Relaxed structures from a DFT study of Hf(NEtMe)4 adsorbed on bare CoSi2(111), ending in a Si-Co-Si trilayer

They can include metastable forms and reference structures, such as a clean host or a free molecule. Learned potentials proposed many of the starting structures, and made any amorphous part.

A slab (C12Co27H32HfN4Si54), relaxed in r2SCAN+rVV10 with the first 27 atoms held:
130
Lattice="11.2586 0 0 -5.6293 9.7502 0 0 0 32" pbc="T T F"
Si 0 0 5
Si 3.753 0 5
Si 7.506 0 5
Si -1.876 3.25 5
Si 1.876 3.25 5
Si 5.629 3.25 5
Si -3.753 6.5 5
Si 0 6.5 5
Si 3.753 6.5 5
Co 0 2.167 5.766
Co 3.753 2.167 5.766
Co 7.506 2.167 5.766
Co -1.876 5.417 5.766
Co 1.876 5.417 5.766
Co 5.629 5.417 5.766
Co -3.753 8.667 5.766
Co 0 8.667 5.766
Co 3.753 8.667 5.766
Si 1.876 1.083 6.532
Si 5.629 1.083 6.532
Si 9.382 1.083 6.532
Si 0 4.333 6.532
Si 3.753 4.333 6.532
Si 7.506 4.333 6.532
Si -1.876 7.583 6.532
Si 1.876 7.583 6.532
Si 5.629 7.583 6.532
Si 7.512 2.144 8.046
Si 0.007 2.162 8.049
Si 3.752 2.16 8.047
Si -1.86 5.424 8.043
Si 1.879 5.423 8.039
Si 5.618 5.424 8.044
Si -3.751 8.669 8.047
Si 0.007 8.662 8.04
Si 3.75 8.662 8.039
Co 1.88 1.079 8.841
Co 5.629 1.071 8.846
Co 9.396 1.069 8.849
Co 0.012 4.333 8.843
Co 3.747 4.33 8.842
Co 7.51 4.329 8.808
Co -1.869 7.59 8.847
Co 1.879 7.582 8.84
Co 5.629 7.59 8.848
Si -1.865 3.242 9.545
Si 5.627 3.244 9.534
Si -3.748 6.503 9.534
Si 3.753 -0.001 9.631
Si 1.879 3.243 9.616
Si 0.009 6.501 9.621
Si 3.752 6.501 9.616
Si -5.618 9.749 9.639
Si 1.883 9.743 9.625
Si 1.88 1.077 11.12
Si 5.609 1.051 11.147
Si 0.031 4.319 11.146
Si 3.723 4.312 11.14
Si 7.521 4.322 11.08
Si -1.865 7.617 11.148
Si 1.883 7.583 11.123
Si 9.425 1.053 11.153
Si 5.635 7.618 11.152
Co -1.873 3.246 11.816
Co 5.643 3.245 11.801
Co 7.512 6.482 11.8
Co 1.873 3.189 11.94
Co -0.001 6.5 11.912
Co 3.761 6.497 11.905
Co 1.883 9.747 11.918
Co 0.067 0.021 11.979
Co 3.706 0.032 11.966
Si 7.517 2.169 12.426
Si -1.877 5.406 12.448
Si 5.632 5.4 12.406
Si 1.879 5.426 12.516
Si 0.007 8.661 12.547
Si 3.806 2.206 12.642
Si 3.755 8.665 12.551
Si -0.048 2.197 12.677
Si -3.727 8.581 12.66
H 5.528 1.02 14.281
H 5.62 7.651 14.301
Hf 1.909 1.057 14.452
N 3.842 2.257 14.517
H 0.596 4.219 14.517
N -3.736 8.517 14.532
N -0.081 2.233 14.566
H 9.083 1.994 14.689
H 2.605 3.943 14.721
H 4.312 4.326 14.713
H 9.989 0.483 14.795
H 7.269 5.751 14.807
H -1.098 4.034 14.891
H -2.134 7.156 14.895
H -1.682 8.847 14.876
H 6.415 3.281 14.968
C 9.988 1.531 15.099
C 5.062 1.591 15.087
C -0.104 3.623 15.107
C 3.576 3.6 15.073
C 6.378 7.718 15.083
C -2.465 8.156 15.189
C 6.737 6.323 15.57
C 6.096 2.525 15.688
H 4.754 0.86 15.837
H 5.806 5.796 15.79
H 5.922 8.255 15.913
H 6.973 1.929 15.953
H 9.955 1.6 16.185
H 3.571 3.599 16.161
H -2.582 8.214 16.272
H 0.13 0.237 16.517
N 2.085 1.039 16.535
H 7.335 6.339 16.484
H 5.747 3.026 16.594
C 0.204 3.773 16.586
H 1.178 3.358 16.84
H 0.208 4.839 16.825
H 3.811 2.076 17.12
C 0.935 0.463 17.211
H -0.548 3.301 17.221
C 3.028 1.47 17.56
H -4.461 9.277 17.735
H -1.312 9.472 17.704
H 0.524 1.164 17.956
H 2.499 2.124 18.275
C 3.705 0.351 18.353
H -2.642 9.461 18.867
H 4.358 0.785 19.113

The free adsorbate (C12H32HfN4), relaxed in r2SCAN+rVV10:
49
C12H32HfN4
Hf -0.343 -0.138 0.209
C -0.986 -2.827 -2.939
C -1.434 -2.608 -1.496
N -0.441 -1.966 -0.658
C 0.719 -2.788 -0.366
H -0.709 -1.876 -3.399
H -0.125 -3.495 -2.996
H -1.79 -3.274 -3.527
H -1.723 -3.577 -1.056
H -2.334 -1.986 -1.49
H 1.387 -2.267 0.335
H 0.435 -3.737 0.113
H 1.322 -3.025 -1.252
C 1.842 0.773 3.337
C 0.364 0.826 2.96
N -0.113 -0.332 2.219
C -0.229 -1.529 3.023
H 2.451 0.681 2.435
H 2.059 -0.077 3.985
H 2.14 1.679 3.867
H -0.247 0.961 3.868
H 0.192 1.725 2.352
H 0.734 -1.875 3.423
H -0.645 -2.343 2.426
H -0.899 -1.37 3.881
C 3.635 0.263 -0.691
C 2.285 0.388 -1.394
N 1.225 0.937 -0.566
C 1.402 2.347 -0.28
H 3.55 -0.382 0.186
H 4.005 1.234 -0.359
H 4.383 -0.165 -1.362
H 2.407 1.008 -2.298
H 1.975 -0.602 -1.745
H 0.504 2.755 0.194
H 1.57 2.924 -1.203
H 2.247 2.554 0.393
C -2.182 2.575 -2.002
C -2.306 1.128 -1.534
N -2.044 0.919 -0.117
C -3.029 1.505 0.763
H -2.362 2.649 -3.077
H -1.181 2.955 -1.792
H -2.907 3.218 -1.501
H -1.595 0.516 -2.113
H -3.307 0.741 -1.791
H -2.818 1.215 1.794
H -4.044 1.158 0.517
H -3.042 2.602 0.724

A slab (C12Co27H32HfN4Si54), relaxed in rev-vdW-DF2 with the first 27 atoms held:
130
Lattice="11.3464 0 0 -5.6732 9.8263 0 0 0 32.2496" pbc="T T F"
Si 0 0 5.039
Si 3.782 0 5.039
Si 7.564 0 5.039
Si -1.891 3.275 5.039
Si 1.891 3.275 5.039
Si 5.673 3.275 5.039
Si -3.782 6.551 5.039
Si 0 6.551 5.039
Si 3.782 6.551 5.039
Co 0 2.184 5.811
Co 3.782 2.184 5.811
Co 7.565 2.184 5.811
Co -1.891 5.459 5.811
Co 1.891 5.459 5.811
Co 5.673 5.459 5.811
Co -3.782 8.735 5.811
Co 0 8.735 5.811
Co 3.782 8.735 5.811
Si 1.891 1.091 6.583
Si 5.673 1.091 6.583
Si 9.455 1.091 6.583
Si 0 4.367 6.583
Si 3.782 4.367 6.583
Si 7.564 4.367 6.583
Si -1.891 7.642 6.583
Si 1.891 7.642 6.583
Si 5.673 7.642 6.583
Si 0.004 2.18 8.114
Si 3.783 2.178 8.113
Si 7.571 2.161 8.109
Si -1.874 5.466 8.105
Si 1.893 5.466 8.102
Si 5.664 5.465 8.107
Si -3.779 8.734 8.112
Si 0.008 8.727 8.102
Si 3.779 8.728 8.101
Co 1.895 1.087 8.909
Co 5.674 1.078 8.916
Co 9.469 1.076 8.92
Co 0.012 4.368 8.913
Co 3.777 4.365 8.912
Co 7.571 4.362 8.875
Co -1.882 7.649 8.917
Co 1.895 7.641 8.911
Co 5.673 7.648 8.919
Si -1.879 3.267 9.634
Si 5.674 3.269 9.616
Si -3.776 6.551 9.621
Si 1.894 3.271 9.696
Si 0.01 6.551 9.705
Si 3.781 6.552 9.701
Si -5.663 9.822 9.719
Si -1.888 9.823 9.712
Si 1.898 9.818 9.708
Si 1.895 1.085 11.204
Si 5.655 1.055 11.236
Si 9.498 1.058 11.243
Si 3.753 4.35 11.231
Si 0.033 4.356 11.236
Si 7.582 4.354 11.169
Si 1.898 7.641 11.214
Si -1.877 7.673 11.237
Si 5.677 7.676 11.241
Co -1.882 3.268 11.921
Co 5.685 3.267 11.899
Co 7.57 6.532 11.903
Co 1.89 3.208 12.038
Co 3.791 6.549 12.008
Co -0.001 6.551 12.013
Co 1.898 9.822 12.018
Co 0.074 0.024 12.077
Co 3.729 0.034 12.066
Si 5.68 5.439 12.547
Si 7.576 2.189 12.561
Si -1.897 5.447 12.595
Si 1.892 5.469 12.649
Si 0.006 8.729 12.678
Si 3.785 8.733 12.683
Si -0.042 2.213 12.793
Si 3.835 2.221 12.757
Si -3.756 8.648 12.772
H 5.57 1.028 14.369
H 5.669 7.717 14.375
Hf 1.928 1.064 14.585
N 3.878 2.27 14.647
N -0.065 2.245 14.699
H 0.663 4.222 14.65
N -3.771 8.59 14.658
H 9.175 2.033 14.823
H 2.709 4.018 14.771
H 10.069 0.498 14.898
H 4.442 4.321 14.877
H -1.058 4.076 14.989
H 7.25 5.811 15.027
H -2.206 7.17 15.018
H -1.695 8.858 14.963
H 6.496 3.258 15.117
C 10.082 1.548 15.226
C 5.102 1.583 15.199
C -0.07 3.642 15.233
C 3.645 3.628 15.192
C 6.398 7.818 15.194
C -2.501 8.194 15.305
C 6.147 2.494 15.828
C 6.719 6.439 15.759
H 4.792 0.822 15.931
H 5.765 5.943 15.995
H 5.897 8.4 15.978
H 7.015 1.874 16.102
H 10.047 1.596 16.322
H 3.567 3.634 16.286
H -2.592 8.269 16.398
H 0.123 0.252 16.714
N 2.099 1.036 16.68
H 5.792 2.996 16.741
C 0.208 3.8 16.721
H 7.311 6.486 16.686
H 1.183 3.379 16.999
H 0.213 4.876 16.957
H 3.847 2.079 17.223
H -0.564 3.331 17.349
C 0.96 0.459 17.387
C 3.07 1.467 17.686
H -1.306 9.532 17.807
H -4.47 9.332 17.895
H 0.581 1.158 18.163
H 2.555 2.127 18.418
C 3.766 0.346 18.47
H -2.618 9.532 19.01
H 4.444 0.788 19.217

A slab (C12Co27H32HfN4Si54), relaxed in vdW-DF2 with the first 27 atoms held:
130
Lattice="11.6053 0 0 -5.8027 10.0505 0 0 0 32.9856" pbc="T T F"
Si 0 0 5.154
Si 3.869 0 5.154
Si 7.737 0 5.154
Si -1.934 3.35 5.154
Si 1.934 3.35 5.154
Si 5.802 3.35 5.154
Si -3.869 6.7 5.154
Si 0 6.7 5.154
Si 3.869 6.7 5.154
Co 0 2.234 5.944
Co 3.869 2.234 5.944
Co 7.737 2.234 5.944
Co -1.934 5.584 5.944
Co 1.934 5.584 5.944
Co 5.802 5.584 5.944
Co -3.869 8.934 5.944
Co 0 8.934 5.944
Co 3.869 8.934 5.944
Si 1.934 1.116 6.733
Si 5.802 1.116 6.733
Si 9.671 1.116 6.733
Si 0 4.466 6.733
Si 3.869 4.466 6.733
Si 7.737 4.466 6.733
Si -1.934 7.817 6.733
Si 1.934 7.817 6.733
Si 5.802 7.817 6.733
Si 0.009 2.231 8.29
Si 3.872 2.228 8.291
Si 7.752 2.206 8.297
Si -1.913 5.595 8.294
Si 1.939 5.589 8.281
Si 5.796 5.594 8.296
Si -3.864 8.937 8.288
Si 0.01 8.928 8.28
Si 3.868 8.93 8.278
Co 1.94 1.113 9.09
Co 5.801 1.102 9.124
Co 9.701 1.098 9.137
Co 0.018 4.463 9.121
Co 3.862 4.46 9.124
Co 7.746 4.461 9.088
Co -1.927 7.835 9.13
Co 1.941 7.816 9.108
Co 5.807 7.836 9.131
Si -1.919 3.343 9.876
Si 5.806 3.344 9.857
Si -3.862 6.703 9.853
Si 0.013 6.702 9.916
Si 3.87 6.705 9.914
Si 1.946 10.042 9.924
Si 0.022 0 9.996
Si 3.873 0.004 9.974
Si 1.938 3.344 9.956
Si 1.949 1.119 11.401
Si 5.79 1.072 11.509
Si 9.74 1.071 11.529
Si 3.831 4.449 11.51
Si 0.049 4.459 11.508
Si 7.761 4.453 11.452
Si 1.948 7.816 11.47
Si -1.912 7.872 11.522
Si 5.81 7.87 11.52
Co -1.906 3.334 12.222
Co 5.804 3.334 12.199
Co -3.857 6.699 12.192
Co 0.006 6.709 12.259
Co 3.881 6.708 12.258
Co 1.957 10.042 12.271
Co 0.134 0.045 12.435
Co 3.794 0.067 12.397
Co 1.934 3.254 12.365
Si 7.752 2.243 12.879
Si -1.934 5.572 12.903
Si 5.809 5.566 12.852
Si 1.939 5.595 12.959
Si 0.009 8.94 12.987
Si 3.897 8.944 13.009
Si -0.037 2.27 13.189
Si 3.916 2.286 13.159
Si -3.817 8.841 13.176
H 5.651 1.069 14.861
Hf 1.96 1.094 15.034
H 5.844 7.98 14.958
N -0.078 2.327 15.136
N 3.965 2.349 15.09
H 0.718 4.289 15.12
N -3.794 8.77 15.097
H 2.857 4.155 15.209
H 10.253 0.614 15.336
H 9.405 2.165 15.31
H -1.008 4.211 15.403
H 4.587 4.389 15.369
H 7.413 5.958 15.37
H -1.702 9.034 15.411
H -2.213 7.356 15.473
H 6.642 3.279 15.613
C 3.759 3.732 15.645
C 5.193 1.635 15.671
C 10.297 1.648 15.677
C -0.05 3.747 15.67
C 6.642 7.993 15.7
C -2.5 8.375 15.748
C 6.951 6.554 16.158
C 6.267 2.531 16.313
H 4.862 0.902 16.407
H 6.003 6.078 16.426
H 7.108 1.891 16.597
H 6.264 8.535 16.564
H 3.653 3.728 16.729
H 10.286 1.669 16.766
H -2.591 8.451 16.832
H 7.594 6.532 17.041
H 0.089 0.244 17.225
N 2.063 1.058 17.174
H 5.913 3.037 17.214
C 0.189 3.92 17.179
H 0.188 4.991 17.4
H 1.148 3.507 17.488
H 3.801 2.127 17.724
H -0.597 3.461 17.784
C 0.896 0.509 17.901
C 3.045 1.509 18.19
H -1.433 9.813 18.31
H -4.659 9.655 18.472
H 0.497 1.247 18.614
H 2.528 2.154 18.919
C 3.77 0.388 18.975
H -2.728 9.793 19.513
H 4.442 0.837 19.712
